Relaxed surfaces of HfSc3N3 (Pm-3m)

Miller indices refer to the conventional cell with roughly a = 4.5 Å. A slab's termination, or an adsorbate's site, needn't be the most stable one. Unless it was free, the lattice is the bulk crystal's, which may come from another functional.

A (100) slab with Sc4 beyond the crystal's formula (4 Hf, 12 N and 16 Sc atoms, net moment 5.8 μB), relaxed in r2SCAN:
32
Lattice="6.3717 0 0 0 6.3717 0 0 0 24.0109" pbc="T T F"
Sc 1.549 1.549 7.543
Sc 4.822 1.549 7.543
Sc 1.549 4.822 7.543
Sc 4.822 4.822 7.543
N 0 0 7.55
Sc 3.186 0 9.713
N 1.588 1.588 9.746
N 4.783 1.588 9.746
Sc 0 3.186 9.713
N 1.588 4.783 9.746
N 4.783 4.783 9.746
Hf 0 0 9.798
Hf 3.186 3.186 9.819
N 0 0 12.005
Sc 1.594 1.594 12.005
Sc 4.778 1.594 12.005
N 3.186 3.186 12.005
Sc 1.594 4.778 12.005
Sc 4.778 4.778 12.005
Hf 0 0 14.213
Hf 3.186 3.186 14.192
Sc 3.186 0 14.297
N 1.588 1.588 14.265
N 4.783 1.588 14.265
Sc 0 3.186 14.297
N 1.588 4.783 14.265
N 4.783 4.783 14.265
N 0 0 16.46
Sc 1.549 1.549 16.468
Sc 4.822 1.549 16.468
Sc 1.549 4.822 16.468
Sc 4.822 4.822 16.468

A (100) slab with HfN2Sc5 beyond the crystal's formula (3 Hf, 8 N and 11 Sc atoms, net moment 4.5 μB), relaxed in r2SCAN:
22
Lattice="4.5054 0 0 0 4.5054 0 0 0 28.5163" pbc="T T F"
Sc 2.253 0 7.549
Sc 0 2.253 7.549
Sc 2.253 2.253 9.668
Hf 0 0 9.808
N 2.253 0 9.769
N 0 2.253 9.769
N 0 0 12.017
Sc 2.253 0 11.987
Sc 0 2.253 11.987
Hf 0 0 14.258
N 2.253 0 14.258
N 0 2.253 14.258
Sc 2.253 2.253 14.258
N 0 0 16.499
Sc 2.253 0 16.529
Sc 0 2.253 16.529
Hf 0 0 18.708
N 2.253 0 18.747
N 0 2.253 18.747
Sc 2.253 2.253 18.848
Sc 2.253 0 20.967
Sc 0 2.253 20.967

A (100) slab with HfNSc7 beyond the crystal's formula (6 Hf, 16 N and 22 Sc atoms, net moment 5.7 μB), relaxed in r2SCAN:
44
Lattice="6.3717 0 0 0 6.3717 0 0 0 28.5163" pbc="T T F"
Sc 1.501 4.871 7.305
Sc 4.851 1.521 7.438
N 0.011 6.361 7.48
Sc 1.552 1.588 7.563
Sc 4.784 4.82 7.563
Sc 3.216 0.032 9.666
N 1.595 1.6 9.722
N 4.781 1.591 9.739
Sc 6.34 3.155 9.666
N 4.772 4.776 9.722
Hf 6.312 0.06 9.763
Hf 3.243 3.129 9.784
Sc 1.588 1.594 11.96
Sc 4.779 1.593 11.995
N 3.176 3.196 12.006
Sc 4.778 4.784 11.96
N 0.013 6.359 12.015
Sc 1.59 4.781 12.074
Hf 0 0 14.258
Sc 3.186 0 14.258
N 1.593 1.593 14.258
N 4.779 1.592 14.263
Sc 0 3.186 14.258
Hf 3.186 3.186 14.258
N 1.592 4.779 14.254
N 4.779 4.779 14.258
Sc 4.781 1.59 16.442
N 6.359 0.013 16.502
N 3.196 3.176 16.511
Sc 1.593 4.779 16.521
Sc 1.594 1.588 16.557
Sc 4.784 4.778 16.557
Hf 3.129 3.243 18.732
N 1.6 1.595 18.794
N 1.591 4.781 18.778
N 4.776 4.772 18.794
Hf 0.06 6.312 18.753
Sc 0.032 3.216 18.851
Sc 3.155 6.34 18.851
N 6.361 0.011 21.037
Sc 1.588 1.552 20.953
Sc 4.82 4.784 20.953
Sc 1.521 4.851 21.078
Sc 4.871 1.501 21.212

A (100) slab with HfN2Sc beyond the crystal's formula (3 Hf, 8 N and 7 Sc atoms), relaxed in r2SCAN:
18
Lattice="4.5054 0 0 0 4.5054 0 0 0 24.0109" pbc="T T F"
Sc 2.253 2.253 7.4
N 2.253 0 7.488
N 0 2.253 7.488
Hf 0 0 7.646
N 0 0 9.705
Sc 2.253 0 9.79
Sc 0 2.253 9.79
Hf 0 0 12.005
N 2.253 0 12.005
N 0 2.253 12.005
Sc 2.253 2.253 12.005
Sc 2.253 0 14.221
Sc 0 2.253 14.221
N 0 0 14.306
Hf 0 0 16.365
N 2.253 0 16.523
N 0 2.253 16.523
Sc 2.253 2.253 16.611

A (100) slab with Hf2N2Sc2 beyond the crystal's formula (6 Hf, 14 N and 14 Sc atoms, net moment 0.7 μB), relaxed in r2SCAN:
34
Lattice="6.3717 0 0 0 6.3717 0 0 0 24.0109" pbc="T T F"
Sc 0.05 3.236 7.349
Sc 3.136 6.322 7.349
N 1.593 4.779 7.446
N 1.593 1.593 7.457
N 4.779 4.779 7.457
Hf 3.137 3.235 7.64
Hf 0.049 6.323 7.64
N 6.369 0.003 9.718
Sc 1.593 1.593 9.736
N 3.189 3.183 9.718
Sc 4.779 4.779 9.736
Sc 4.779 1.593 9.826
Sc 1.593 4.779 9.793
Hf 0 0 12.005
Sc 3.186 0 12.005
N 1.593 1.593 12.005
N 4.779 1.593 11.992
Sc 0 3.186 12.005
Hf 3.186 3.186 12.005
N 1.593 4.779 12.018
N 4.779 4.779 12.005
Sc 4.779 1.593 14.218
Sc 1.593 4.779 14.185
Sc 1.593 1.593 14.275
N 3.183 3.189 14.293
Sc 4.779 4.779 14.275
N 0.003 6.369 14.293
Hf 6.323 0.049 16.371
Hf 3.235 3.137 16.371
N 1.593 1.593 16.554
N 4.779 1.593 16.564
N 4.779 4.779 16.554
Sc 3.236 0.05 16.662
Sc 6.322 3.136 16.662
